Relaxed crystal structures

Mn2Ga6P (P4/mmm), relaxed in r2SCAN:
{"group": "P4/mmm", "cell": {"a": 4.642, "c": 8.847}, "sites": [["Mn", "2g", 0, 0, 0.265], ["Ga", "1a", 0, 0, 0], ["Ga", "1c", 0.5, 0.5, 0], ["Ga", "4i", 0, 0.5, 0.2565], ["P", "1b", 0, 0, 0.5]]}

Mn2Ga6P (P4/mmm), relaxed in r2SCAN:
{"group": "P4/mmm", "cell": {"a": 4.34, "c": 8.307}, "sites": [["Mn", "2g", 0, 0, 0.3405], ["Ga", "2e", 0, 0.5, 0.5], ["Ga", "4i", 0, 0.5, 0.1728], ["P", "1c", 0.5, 0.5, 0]]}

Mn2Ga6P (I4/mcm), no spin, relaxed in r2SCAN:
{"group": "I4/mcm", "cell": {"a": 5.682, "c": 18.092}, "sites": [["Mn", "8f", 0, 0, 0.0745], ["Ga", "8h", 0.2496, 0.7496, 0], ["Ga", "16l", 0.2288, 0.7288, 0.1515], ["P", "4b", 0, 0.5, 0.25]]}

Mn2Ga6P (P2221), relaxed in r2SCAN:
{"group": "P222_1", "cell": {"a": 5.537, "b": 30.496, "c": 5.536}, "sites": [["P", "2a", 0.7487, 0, 0], ["P", "4e", 0.2477, 0.0884, 0.0017], ["Ga", "2c", 0, 0.0437, 0.25], ["Ga", "2d", 0.5, 0.9555, 0.25], ["Ga", "2c", 0, 0.8666, 0.25], ["Ga", "2d", 0.5, 0.1333, 0.25], ["Ga", "4e", 0.7544, 0.1898, 0.0042], ["Ga", "4e", 0.2782, 0.2047, -0.027], ["Mn", "2c", 0, 0.2424, 0.25], ["Ga", "4e", 0.738, 0.2833, -0.0117], ["Ga", "4e", 0.2347, 0.2938, 0.0146], ["Mn", "2d", 0.5, 0.6674, 0.25], ["Ga", "4e", 0.7514, 0.381, 0.0013], ["Ga", "4e", 0.248, 0.3819, 0.0018], ["Mn", "2c", 0, 0.4369, 0.25], ["Mn", "2c", 0, 0.5585, 0.25], ["Mn", "2d", 0.5, 0.4419, 0.25], ["Mn", "2d", 0.5, 0.5598, 0.25], ["Ga", "2b", 0.2467, 0.5, 0], ["Ga", "2b", 0.7533, 0.5, 0]]}

Mn2Ga6P (Pmm2), relaxed in r2SCAN:
{"group": "Pmm2", "cell": {"a": 3.909, "b": 3.895, "c": 79.825}, "sites": [["Ga", "1a", 0, 0, 0], ["P", "1b", 0, 0.5, 0.0176], ["Ga", "1d", 0.5, 0.5, 0.0345], ["P", "1c", 0.5, 0, 0.0514], ["Ga", "1a", 0, 0, 0.0683], ["P", "1b", 0, 0.5, 0.0852], ["Ga", "1d", 0.5, 0.5, 0.1021], ["P", "1c", 0.5, 0, 0.119], ["Ga", "1a", 0, 0, 0.1359], ["P", "1b", 0, 0.5, 0.1528], ["Ga", "1d", 0.5, 0.5, 0.1696], ["P", "1c", 0.5, 0, 0.1866], ["Ga", "1a", 0, 0, 0.2034], ["P", "1b", 0, 0.5, 0.2204], ["Ga", "1d", 0.5, 0.5, 0.2371], ["P", "1c", 0.5, 0, 0.2552], ["Mn", "1a", 0, 0, 0.2737], ["Mn", "1d", 0.5, 0.5, 0.2747], ["Ga", "1b", 0, 0.5, 0.2968], ["Ga", "1c", 0.5, 0, 0.2973], ["Mn", "1a", 0, 0, 0.32], ["Mn", "1d", 0.5, 0.5, 0.3201], ["Ga", "1b", 0, 0.5, 0.3432], ["Ga", "1c", 0.5, 0, 0.3431], ["Mn", "1a", 0, 0, 0.3662], ["Mn", "1d", 0.5, 0.5, 0.3662], ["Ga", "1b", 0, 0.5, 0.3892], ["Ga", "1c", 0.5, 0, 0.3892], ["Mn", "1a", 0, 0, 0.4122], ["Mn", "1d", 0.5, 0.5, 0.4122], ["Ga", "1b", 0, 0.5, 0.4352], ["Ga", "1c", 0.5, 0, 0.4352], ["Mn", "1a", 0, 0, 0.4583], ["Mn", "1d", 0.5, 0.5, 0.4583], ["Ga", "1b", 0, 0.5, 0.4813], ["Ga", "1c", 0.5, 0, 0.4813], ["Mn", "1a", 0, 0, 0.5043], ["Mn", "1d", 0.5, 0.5, 0.5043], ["Ga", "1b", 0, 0.5, 0.5273], ["Ga", "1c", 0.5, 0, 0.5273], ["Mn", "1a", 0, 0, 0.5503], ["Mn", "1d", 0.5, 0.5, 0.5503], ["Ga", "1b", 0, 0.5, 0.5732], ["Ga", "1c", 0.5, 0, 0.5731], ["Mn", "1a", 0, 0, 0.596], ["Mn", "1d", 0.5, 0.5, 0.5961], ["Ga", "1b", 0, 0.5, 0.619], ["Ga", "1c", 0.5, 0, 0.6192], ["Ga", "1a", 0, 0, 0.6466], ["Ga", "1d", 0.5, 0.5, 0.6473], ["Ga", "1b", 0, 0.5, 0.6742], ["Ga", "1c", 0.5, 0, 0.6827], ["Ga", "1a", 0, 0, 0.7079], ["Ga", "1d", 0.5, 0.5, 0.7094], ["Ga", "1b", 0, 0.5, 0.7356], ["Ga", "1c", 0.5, 0, 0.7399], ["Ga", "1a", 0, 0, 0.7656], ["Ga", "1d", 0.5, 0.5, 0.7686], ["Ga", "1b", 0, 0.5, 0.7942], ["Ga", "1c", 0.5, 0, 0.7992], ["Ga", "1a", 0, 0, 0.8246], ["Ga", "1d", 0.5, 0.5, 0.8285], ["Ga", "1b", 0, 0.5, 0.8541], ["Ga", "1c", 0.5, 0, 0.8581], ["Ga", "1a", 0, 0, 0.8842], ["Ga", "1d", 0.5, 0.5, 0.8858], ["Ga", "1b", 0, 0.5, 0.9109], ["Ga", "1c", 0.5, 0, 0.9196], ["Ga", "1a", 0, 0, 0.9446], ["Ga", "1d", 0.5, 0.5, 0.9483], ["Ga", "1b", 0, 0.5, 0.972], ["Ga", "1c", 0.5, 0, 0.9779]]}

Mn2Ga6P (Cmm2), relaxed in r2SCAN:
{"group": "Cmm2", "cell": {"a": 7.855, "b": 7.83, "c": 40.87}, "sites": [["Ga", "4c", 0.25, 0.25, 0], ["P", "4d", 0.2522, 0, 0.0338], ["Ga", "2a", 0, 0, 0.0662], ["Ga", "2b", 0, 0.5, 0.0669], ["P", "4e", 0, 0.2492, 0.0997], ["Ga", "4c", 0.25, 0.25, 0.1323], ["P", "4d", 0.2504, 0, 0.1654], ["Ga", "2a", 0, 0, 0.1976], ["Ga", "2b", 0, 0.5, 0.1978], ["P", "4e", 0, 0.2487, 0.2333], ["Mn", "4c", 0.25, 0.25, 0.2689], ["Mn", "2a", 0, 0, 0.2725], ["Mn", "2b", 0, 0.5, 0.2711], ["Ga", "4d", 0.2508, 0, 0.3162], ["Ga", "4e", 0, 0.253, 0.3183], ["Mn", "4c", 0.25, 0.25, 0.3622], ["Mn", "2a", 0, 0, 0.3624], ["Mn", "2b", 0, 0.5, 0.365], ["Ga", "4d", 0.2555, 0, 0.4071], ["Ga", "4e", 0, 0.2567, 0.4071], ["Mn", "2a", 0, 0, 0.4421], ["Ga", "4d", 0.2531, 0, 0.4749], ["Ga", "4e", 0, 0.2531, 0.4749], ["Mn", "2b", 0, 0.5, 0.5102], ["Ga", "4d", 0.2493, 0, 0.5438], ["Ga", "4e", 0, 0.2502, 0.5441], ["Mn", "2a", 0, 0, 0.5782], ["Ga", "4d", 0.2503, 0, 0.6122], ["Ga", "4e", 0, 0.2496, 0.6124], ["Mn", "2b", 0, 0.5, 0.6465], ["Ga", "4d", 0.251, 0, 0.6809], ["Ga", "4e", 0, 0.2489, 0.6803], ["Mn", "2a", 0, 0, 0.7147], ["Ga", "4d", 0.2483, 0, 0.7494], ["Ga", "4e", 0, 0.2514, 0.7486], ["Mn", "2b", 0, 0.5, 0.7831], ["Ga", "4d", 0.2469, 0, 0.8164], ["Ga", "4e", 0, 0.2524, 0.8182], ["Mn", "2a", 0, 0, 0.8514], ["Ga", "4d", 0.2617, 0, 0.8824], ["Ga", "4e", 0, 0.2345, 0.8902], ["Mn", "2b", 0, 0.5, 0.9193], ["Ga", "4d", 0.2235, 0, 0.9478], ["Ga", "4e", 0, 0.2531, 0.9586]]}

Mn2Ga6P (P3m1), relaxed in r2SCAN:
{"group": "P3m1", "cell": {"a": 7.803, "c": 25.076}, "sites": [["Ga", "1a", 0, 0, 0], ["Ga", "3d", 0.5394, 0.4606, 0.0115], ["Mn", "1b", "1/3", "2/3", 0.0461], ["Mn", "3d", 0.8565, 0.1435, 0.0602], ["Ga", "1c", "2/3", "1/3", 0.0979], ["Ga", "3d", 0.18, 0.82, 0.1084], ["Mn", "1a", 0, 0, 0.1338], ["Ga", "1b", "1/3", "2/3", 0.1645], ["Ga", "3d", 0.8294, 0.1706, 0.1652], ["Mn", "1c", "2/3", "1/3", 0.2025], ["Ga", "1a", 0, 0, 0.2307], ["Ga", "3d", 0.4976, 0.5024, 0.229], ["Mn", "1b", "1/3", "2/3", 0.265], ["Ga", "1c", "2/3", "1/3", 0.2976], ["Ga", "3d", 0.1661, 0.8339, 0.2957], ["Mn", "1a", 0, 0, 0.3294], ["Ga", "1b", "1/3", "2/3", 0.3603], ["Ga", "3d", 0.8335, 0.1665, 0.3618], ["Mn", "1c", "2/3", "1/3", 0.3937], ["Ga", "1a", 0, 0, 0.4273], ["Ga", "3d", 0.501, 0.499, 0.4278], ["Mn", "1b", "1/3", "2/3", 0.4555], ["Ga", "1c", "2/3", "1/3", 0.4919], ["Ga", "3d", 0.1721, 0.8279, 0.4941], ["Mn", "1a", 0, 0, 0.5235], ["Ga", "1b", "1/3", "2/3", 0.5577], ["Ga", "3d", 0.8267, 0.1733, 0.5477], ["Mn", "1c", "2/3", "1/3", 0.5944], ["Mn", "3d", 0.1497, 0.8503, 0.6043], ["Ga", "1a", 0, 0, 0.6679], ["Ga", "3d", 0.5212, 0.4788, 0.6535], ["Mn", "1b", "1/3", "2/3", 0.6624], ["P", "1a", 0, 0, 0.7594], ["P", "3d", 0.499, 0.501, 0.7497], ["Ga", "1c", "2/3", "1/3", 0.7825], ["Ga", "3d", 0.1694, 0.8306, 0.7851], ["P", "1c", "2/3", "1/3", 0.877], ["P", "3d", 0.1702, 0.8298, 0.8802], ["Ga", "1a", 0, 0, 0.9026], ["Ga", "3d", 0.5026, 0.4974, 0.9128]]}

Mn2Ga6P (R-3m), relaxed in r2SCAN:
{"group": "R-3m", "cell": {"a": 7.906, "c": 9.324}, "sites": [["P", "3a", 0, 0, 0], ["Mn", "6c", 0, 0, 0.2238], ["Ga", "9e", 0.5, 0, 0], ["Ga", "9d", 0.5, 0, 0.5]]}

Mn2Ga6P (P21212), relaxed in r2SCAN:
{"group": "P2_12_12", "cell": {"a": 5.445, "b": 5.617, "c": 19.554}, "sites": [["Mn", "2a", 0, 0, 0.0708], ["Mn", "2a", 0, 0, 0.3676], ["Mn", "2a", 0, 0, 0.7878], ["Mn", "2b", 0, 0.5, 0.623], ["Ga", "4c", 0.2426, 0.3133, 0.4396], ["Ga", "4c", 0.2503, 0.7502, 0.2867], ["Ga", "4c", 0.2468, 0.2461, 0.1448], ["Ga", "4c", 0.253, 0.2576, 0.2891], ["Ga", "4c", 0.2494, 0.7505, 0.1427], ["Ga", "4c", 0.249, 0.7511, 0.9993], ["P", "4c", 0.2437, 0.7389, 0.4379]]}

Mn2Ga6P (P-421m), relaxed in r2SCAN:
{"group": "P-42_1m", "cell": {"a": 5.601, "c": 19.864}, "sites": [["Mn", "2c", 0, 0.5, 0.0682], ["Mn", "2c", 0, 0.5, 0.7919], ["Mn", "4d", 0, 0, 0.3676], ["Ga", "4e", 0.187, 0.687, 0.5532], ["Ga", "4e", 0.2346, 0.7346, 0.2791], ["Ga", "4e", 0.2472, 0.7472, 0.1405], ["Ga", "4e", 0.2489, 0.7489, 0.9992], ["Ga", "4e", 0.2564, 0.7564, 0.8571], ["Ga", "4e", 0.2588, 0.7588, 0.7184], ["P", "4e", 0.2527, 0.7527, 0.4362]]}
